Relaxed structures: R3m ZrCl2(0001) on P63mc ZnO(11-20)

6 cells of ZrCl2(0001) on 2 of ZnO(11-20), with [10-10] along [1-100]; the film is strained by +2.3% and −4.6% in the plane and +0.9% along its normal. The learned potential PET-MAD placed the film on the substrate, for up to three pairs of terminations. DFT then relaxed up to 6 Å on each side of the interface, with the rest of the substrate held and the rest of the film rigid, and the same atoms of each slab alone.

The interface (48 Cl, 56 O, 56 Zn and 24 Zr atoms), relaxed in r2SCAN+rVV10:
184
Lattice="0 5.5981 0 -10.4037 0 0 0 0 60.48" pbc="T T F"
O -7.161 0.98 6.839
O -1.96 0.98 6.839
O -9.762 4.628 6.842
O -4.56 4.628 6.842
Zn -5.339 0.711 7.085
Zn -0.137 0.711 7.085
Zn -7.939 4.895 7.087
Zn -2.737 4.895 7.087
Zn -7.803 1.911 8.41
Zn -2.601 1.911 8.41
Zn -5.202 3.692 8.408
Zn 0 3.692 8.408
O -9.773 1.843 8.461
O -4.571 1.843 8.461
O -7.171 3.761 8.46
O -1.97 3.761 8.46
O -7.186 0.95 10.057
Zn -5.211 0.916 10.091
O -1.984 0.95 10.057
Zn -0.009 0.916 10.091
O -9.786 4.651 10.058
Zn -7.811 4.683 10.092
O -4.584 4.651 10.058
Zn -2.61 4.683 10.092
O -9.776 1.866 11.68
Zn -7.801 1.866 11.68
O -4.574 1.866 11.68
Zn -2.599 1.866 11.68
Zn -10.402 3.732 11.68
O -7.175 3.732 11.68
Zn -5.2 3.732 11.68
O -1.974 3.732 11.68
Zn -10.402 0.933 13.296
O -7.175 0.933 13.296
Zn -5.2 0.933 13.296
O -1.974 0.933 13.296
O -9.776 4.665 13.296
Zn -7.801 4.665 13.296
O -4.574 4.665 13.296
Zn -2.599 4.665 13.296
O -9.776 1.866 14.912
Zn -7.801 1.866 14.912
O -4.574 1.866 14.912
Zn -2.599 1.866 14.912
Zn -10.402 3.732 14.912
O -7.175 3.732 14.912
Zn -5.2 3.732 14.912
O -1.974 3.732 14.912
Zn -10.402 0.933 16.528
O -7.175 0.933 16.528
Zn -5.2 0.933 16.528
O -1.974 0.933 16.528
O -9.776 4.665 16.528
Zn -7.801 4.665 16.528
O -4.574 4.665 16.528
Zn -2.599 4.665 16.528
O -9.776 1.866 18.144
Zn -7.801 1.866 18.144
O -4.574 1.866 18.144
Zn -2.599 1.866 18.144
Zn -10.402 3.732 18.144
O -7.175 3.732 18.144
Zn -5.2 3.732 18.144
O -1.974 3.732 18.144
Zn -10.402 0.933 19.76
O -7.175 0.933 19.76
Zn -5.2 0.933 19.76
O -1.974 0.933 19.76
O -9.776 4.665 19.76
Zn -7.801 4.665 19.76
O -4.574 4.665 19.76
Zn -2.599 4.665 19.76
O -9.776 1.866 21.376
Zn -7.801 1.866 21.376
O -4.574 1.866 21.376
Zn -2.599 1.866 21.376
Zn -10.402 3.732 21.376
O -7.175 3.732 21.376
Zn -5.2 3.732 21.376
O -1.974 3.732 21.376
Zn -10.402 0.929 22.989
O -7.172 0.934 22.985
Zn -5.197 0.933 22.994
O -1.973 0.932 22.989
O -9.775 4.663 22.987
Zn -7.8 4.668 22.989
O -4.572 4.666 22.987
Zn -2.598 4.664 22.995
O -9.783 1.847 24.608
Zn -7.808 1.884 24.575
O -4.579 1.854 24.614
Zn -2.605 1.876 24.585
O -7.178 3.748 24.606
Zn -5.204 3.72 24.582
O -1.982 3.743 24.616
Zn -0.008 3.711 24.577
Zn -0.005 0.886 26.248
O -7.17 0.959 26.206
O -1.977 0.951 26.223
O -9.78 4.633 26.211
O -4.568 4.647 26.217
Zn -7.811 4.712 26.239
Zn -5.2 0.899 26.258
Zn -2.596 4.694 26.268
Zn -7.928 2.075 27.6
Zn -2.737 2.066 27.618
Zn -5.34 3.537 27.607
Zn -0.122 3.512 27.611
O -9.758 1.809 27.813
O -4.577 1.838 27.833
O -7.177 3.784 27.808
O -1.956 3.759 27.839
Cl -8.507 0.044 30.637
Cl -5.048 0.036 30.64
Cl -1.581 0.054 30.636
Cl -6.769 2.826 30.671
Cl -3.318 2.841 30.664
Cl -10.248 2.855 30.663
Zr -8.513 1.935 32.381
Zr -5.043 1.929 32.385
Zr -1.578 1.94 32.381
Zr -10.247 4.746 32.378
Zr -6.779 4.734 32.378
Zr -3.31 4.739 32.378
Cl -8.513 0.043 34.109
Cl -5.045 0.037 34.112
Cl -1.577 0.046 34.109
Cl -10.247 2.848 34.108
Cl -6.779 2.84 34.112
Cl -3.31 2.844 34.112
Cl -10.251 0.872 37.153
Cl -6.783 0.872 37.153
Cl -3.315 0.872 37.153
Cl -8.517 3.671 37.153
Cl -5.049 3.671 37.153
Cl -1.581 3.671 37.153
Zr -10.25 2.769 38.885
Zr -6.782 2.769 38.885
Zr -3.314 2.769 38.885
Zr -8.516 5.568 38.885
Zr -5.048 5.568 38.885
Zr -1.58 5.568 38.885
Cl -10.251 0.875 40.617
Cl -6.783 0.875 40.617
Cl -3.315 0.875 40.617
Cl -8.517 3.674 40.617
Cl -5.049 3.674 40.617
Cl -1.581 3.674 40.617
Cl -8.517 1.805 43.686
Cl -5.049 1.805 43.686
Cl -1.581 1.805 43.686
Cl -10.251 4.604 43.686
Cl -6.783 4.604 43.686
Cl -3.315 4.604 43.686
Zr -10.25 0.903 45.418
Zr -6.782 0.903 45.418
Zr -3.314 0.903 45.418
Zr -8.516 3.702 45.418
Zr -5.048 3.702 45.418
Zr -1.58 3.702 45.418
Cl -8.517 1.808 47.15
Cl -5.049 1.808 47.15
Cl -1.581 1.808 47.15
Cl -10.251 4.607 47.15
Cl -6.783 4.607 47.15
Cl -3.315 4.607 47.15
Cl -10.251 2.673 50.164
Cl -6.783 2.673 50.164
Cl -3.315 2.673 50.164
Cl -8.517 5.472 50.164
Cl -5.049 5.472 50.164
Cl -1.581 5.472 50.164
Zr -8.517 1.77 51.895
Zr -5.049 1.77 51.895
Zr -1.581 1.77 51.895
Zr -10.251 4.569 51.895
Zr -6.783 4.569 51.895
Zr -3.315 4.569 51.895
Cl -10.251 2.671 53.63
Cl -6.783 2.671 53.63
Cl -3.315 2.671 53.63
Cl -8.517 5.471 53.63
Cl -5.049 5.471 53.63
Cl -1.581 5.471 53.63

The strained slab of R3m ZrCl2(0001) alone (48 Cl and 24 Zr atoms), relaxed in r2SCAN+rVV10:
72
Lattice="0 5.5981 0 -10.4037 0 0 0 0 36" pbc="T T F"
Cl -8.53 0.062 6.518
Cl -5.061 0.063 6.518
Cl -1.593 0.062 6.517
Cl -10.263 2.862 6.518
Cl -6.795 2.861 6.518
Cl -3.328 2.861 6.518
Zr -8.529 1.956 8.248
Zr -5.062 1.956 8.248
Zr -1.593 1.957 8.248
Zr -10.264 4.755 8.248
Zr -6.795 4.756 8.248
Zr -3.327 4.755 8.248
Cl -8.529 0.061 9.975
Cl -5.061 0.061 9.976
Cl -1.594 0.062 9.976
Cl -10.263 2.861 9.976
Cl -6.796 2.862 9.976
Cl -3.327 2.861 9.975
Cl -10.26 0.911 13.002
Cl -6.793 0.911 13.002
Cl -3.325 0.911 13.002
Cl -8.527 3.71 13.002
Cl -5.059 3.71 13.002
Cl -1.591 3.71 13.002
Zr -8.525 0.01 14.734
Zr -5.058 0.01 14.734
Zr -1.59 0.01 14.734
Zr -10.259 2.809 14.734
Zr -6.792 2.809 14.734
Zr -3.324 2.809 14.734
Cl -10.26 0.914 16.465
Cl -6.792 0.914 16.465
Cl -3.325 0.914 16.465
Cl -8.526 3.713 16.465
Cl -5.059 3.713 16.465
Cl -1.591 3.713 16.465
Cl -8.527 1.844 19.535
Cl -5.059 1.844 19.535
Cl -1.591 1.844 19.535
Cl -10.26 4.643 19.535
Cl -6.793 4.643 19.535
Cl -3.325 4.643 19.535
Zr -10.259 0.943 21.267
Zr -6.792 0.943 21.267
Zr -3.324 0.943 21.267
Zr -8.525 3.742 21.267
Zr -5.058 3.742 21.267
Zr -1.59 3.742 21.267
Cl -8.526 1.847 22.998
Cl -5.059 1.847 22.998
Cl -1.591 1.847 22.998
Cl -10.26 4.646 22.998
Cl -6.792 4.646 22.998
Cl -3.325 4.646 22.998
Cl -10.261 2.712 26.012
Cl -6.793 2.712 26.012
Cl -3.325 2.712 26.012
Cl -8.527 5.512 26.012
Cl -5.059 5.512 26.012
Cl -1.591 5.512 26.012
Zr -8.526 1.81 27.744
Zr -5.058 1.81 27.744
Zr -1.59 1.81 27.744
Zr -10.26 4.609 27.744
Zr -6.792 4.609 27.744
Zr -3.324 4.609 27.744
Cl -10.26 2.711 29.479
Cl -6.792 2.711 29.479
Cl -3.324 2.711 29.479
Cl -8.526 5.51 29.479
Cl -5.058 5.51 29.479
Cl -1.59 5.51 29.479
